Relaxed structures from a DFT study of an extra O atom in amorphous Ta2N

They can include metastable forms, forms that only their symmetry keeps from distorting, and reference structures, such as a clean host or a free molecule. Many lattices were held, and may come from another functional. Learned potentials proposed many of the starting structures, and made any amorphous part.

A cell of the glass with one added O atom (36 N, 1 O and 72 Ta atoms), relaxed in r2SCAN:
109
Lattice="11.5952 0.0112 0.1437 0.0127 11.5735 0.2392 0.1393 0.2396 11.2834" pbc="T T T"
Ta 4.741 2.901 0.214
N 1.648 6.48 0.305
Ta 11.224 7.278 0.494
Ta 3.691 10.191 0.469
Ta 0.815 10.266 0.547
Ta 6.4 5.399 0.557
Ta 6.389 9.878 0.78
N 6.487 1.709 0.905
Ta 9.466 9.775 0.985
Ta 3.394 5.35 1.136
Ta 2.436 1.146 1.31
N 9.335 7.575 1.253
Ta 1.007 3.727 1.431
N 10.86 5.094 1.494
Ta 8.094 0.5 1.864
N 5.145 4.292 1.881
Ta 1.983 7.722 1.853
Ta 8.691 5.432 1.962
Ta 7.439 7.804 1.984
Ta 5.027 0.616 2.151
Ta 10.018 2.97 2.267
Ta 4.574 7.913 2.334
Ta 6.859 3.122 2.527
N 7.979 9.916 2.533
Ta 11.412 0.415 2.732
Ta 3.717 3.24 3.045
Ta 11.562 9.063 3.123
Ta 2.787 10.308 3.119
N 8.327 2.061 3.425
Ta 10.971 5.915 3.429
Ta 5.902 5.57 3.497
O 5.367 2.038 3.611
Ta 6.144 9.937 3.624
N 1.016 7.309 3.736
N 6.421 7.655 3.739
Ta 2.129 5.416 3.891
N 9.961 7.911 3.882
N 4.264 9.029 4.176
Ta 2.224 1.133 4.271
N 2.094 3.265 4.283
Ta 9.17 9.896 4.296
Ta 8.658 4.014 4.483
Ta 0.078 3.307 4.563
N 6.595 4.002 4.596
Ta 9.531 1.121 4.683
Ta 8.319 7.012 4.74
Ta 2.366 8.298 5.002
N 0.283 5.365 5.132
N 2.467 10.532 5.287
Ta 0.394 10.739 5.252
Ta 5.334 7.714 5.457
Ta 11.152 7.711 5.634
Ta 5.53 2.562 5.651
N 3.781 1.31 5.782
Ta 4.434 10.896 5.81
N 8.373 11.323 5.821
N 10.044 2.885 5.884
Ta 4.09 5.289 5.917
Ta 2.538 3.052 6.381
Ta 7.096 9.787 6.425
Ta 10.126 5.279 6.535
Ta 6.909 5.096 6.56
N 7.274 2.777 6.74
Ta 1.514 5.801 6.803
N 5.084 9.163 7.024
Ta 11.512 1.446 7.06
N 5.249 6.39 7.246
Ta 9.794 10.679 7.29
Ta 7.282 0.66 7.401
Ta 9.083 7.957 7.529
Ta 0.974 8.928 7.506
N 0.285 10.941 7.69
N 9.461 1.026 7.799
Ta 9.085 3.052 7.807
Ta 3.592 7.727 7.819
Ta 4.129 1.183 7.911
N 1.894 1.836 8.013
Ta 6.498 7.776 8.221
Ta 0.442 3.643 8.434
N 2.752 9.553 8.439
N 1.55 7.13 8.493
Ta 6.201 3.045 8.563
N 10.143 4.686 8.671
Ta 11.068 6.657 8.841
Ta 4.796 10.199 8.871
Ta 8.126 5.353 9.097
Ta 1.891 11.345 9.068
Ta 5.035 5.498 9.245
Ta 7.799 9.993 9.433
N 4.635 2.101 9.682
Ta 10.795 9.539 9.691
Ta 9.268 0.75 9.827
N 3.676 6.997 9.815
Ta 1.971 5.587 9.882
Ta 2.575 2.634 9.952
Ta 2.254 8.501 10.243
Ta 6.2 0.777 10.282
N 6.42 4.28 10.25
N 3.56 4.454 10.523
N 0.791 3.671 10.612
Ta 8.692 7.596 10.563
N 1.871 0.751 10.681
Ta 5.346 7.902 10.754
Ta 10.548 4.719 10.858
N 10.858 11.278 10.939
Ta 8.097 3.137 11.14
N 8.553 5.355 11.137
Ta 11.432 1.697 11.343
N 8.05 11.278 11.304

A cell of the glass after its guest was taken out (36 N and 72 Ta atoms), relaxed in r2SCAN:
108
Lattice="11.5952 0.0112 0.1437 0.0127 11.5735 0.2392 0.1393 0.2396 11.2834" pbc="T T T"
Ta 4.743 2.919 0.226
N 1.62 6.462 0.31
Ta 6.403 5.407 0.522
Ta 11.21 7.28 0.497
Ta 3.695 10.208 0.52
Ta 0.81 10.271 0.583
Ta 6.388 9.879 0.774
N 6.46 1.718 0.869
Ta 9.443 9.762 0.976
Ta 3.416 5.425 1.066
N 9.323 7.578 1.243
Ta 2.427 1.176 1.323
Ta 1.01 3.822 1.393
N 10.827 5.091 1.49
Ta 8.004 0.522 1.879
N 5.146 4.35 1.861
Ta 1.911 7.679 1.918
Ta 8.678 5.422 1.961
Ta 7.424 7.798 1.979
Ta 4.982 0.725 2.246
Ta 10.036 2.986 2.218
Ta 4.546 7.942 2.307
Ta 6.817 3.099 2.507
N 7.956 9.923 2.523
Ta 11.505 0.495 2.805
Ta 3.736 3.262 2.978
Ta 11.549 9.1 3.14
Ta 2.779 10.307 3.169
N 8.372 2.091 3.365
Ta 5.902 5.541 3.512
Ta 11.001 5.897 3.452
Ta 6.103 9.973 3.596
N 6.395 7.639 3.721
N 0.947 7.303 3.839
Ta 2.115 5.368 3.885
N 9.946 7.941 3.873
N 4.243 9.022 4.177
Ta 2.415 1.137 4.322
Ta 9.14 9.917 4.268
Ta 0.177 3.11 4.448
N 2.24 3.237 4.406
N 6.593 3.895 4.537
Ta 8.682 4.013 4.457
Ta 9.484 1.114 4.677
Ta 8.317 6.979 4.701
Ta 2.35 8.262 5.02
N 0.343 5.147 5.082
N 2.499 10.55 5.344
Ta 0.439 10.754 5.292
Ta 5.332 7.717 5.448
Ta 5.495 2.482 5.604
Ta 11.071 7.898 5.654
N 10.101 2.824 5.806
Ta 4.518 10.939 5.843
N 8.38 11.294 5.83
N 3.755 1.327 5.933
Ta 4.064 5.311 5.903
Ta 7.102 9.759 6.432
Ta 2.549 3.064 6.486
Ta 6.892 5.061 6.501
Ta 10.213 5.313 6.459
N 7.255 2.738 6.69
Ta 1.509 5.799 6.781
N 5.07 9.157 7.027
Ta 11.499 1.45 7.062
N 5.243 6.385 7.226
Ta 9.794 10.67 7.306
Ta 7.258 0.641 7.38
Ta 9.048 7.959 7.53
Ta 0.987 8.932 7.533
Ta 9.088 3.066 7.702
N 0.278 10.942 7.74
N 9.442 1.034 7.792
Ta 3.582 7.724 7.827
Ta 4.13 1.154 7.983
N 1.856 1.815 8.067
Ta 6.491 7.758 8.216
Ta 0.407 3.639 8.435
Ta 6.179 3.03 8.511
N 1.536 7.125 8.483
N 2.751 9.546 8.494
N 10.125 4.692 8.614
Ta 11.062 6.66 8.811
Ta 4.809 10.181 8.893
Ta 8.124 5.326 9.056
Ta 1.88 11.341 9.109
Ta 5.029 5.483 9.214
Ta 7.807 9.992 9.45
N 4.648 2.093 9.727
Ta 10.793 9.554 9.713
Ta 9.279 0.784 9.826
N 3.683 6.999 9.833
Ta 1.964 5.587 9.859
Ta 2.584 2.646 9.953
N 6.425 4.276 10.209
Ta 6.226 0.782 10.277
Ta 2.298 8.509 10.313
N 3.574 4.468 10.499
N 0.795 3.682 10.584
Ta 8.689 7.58 10.554
N 1.868 0.766 10.713
Ta 5.385 7.91 10.739
Ta 10.535 4.736 10.816
N 10.851 11.299 10.992
Ta 8.086 3.146 11.102
N 8.546 5.358 11.115
N 8.061 11.298 11.312
Ta 11.461 1.723 11.368
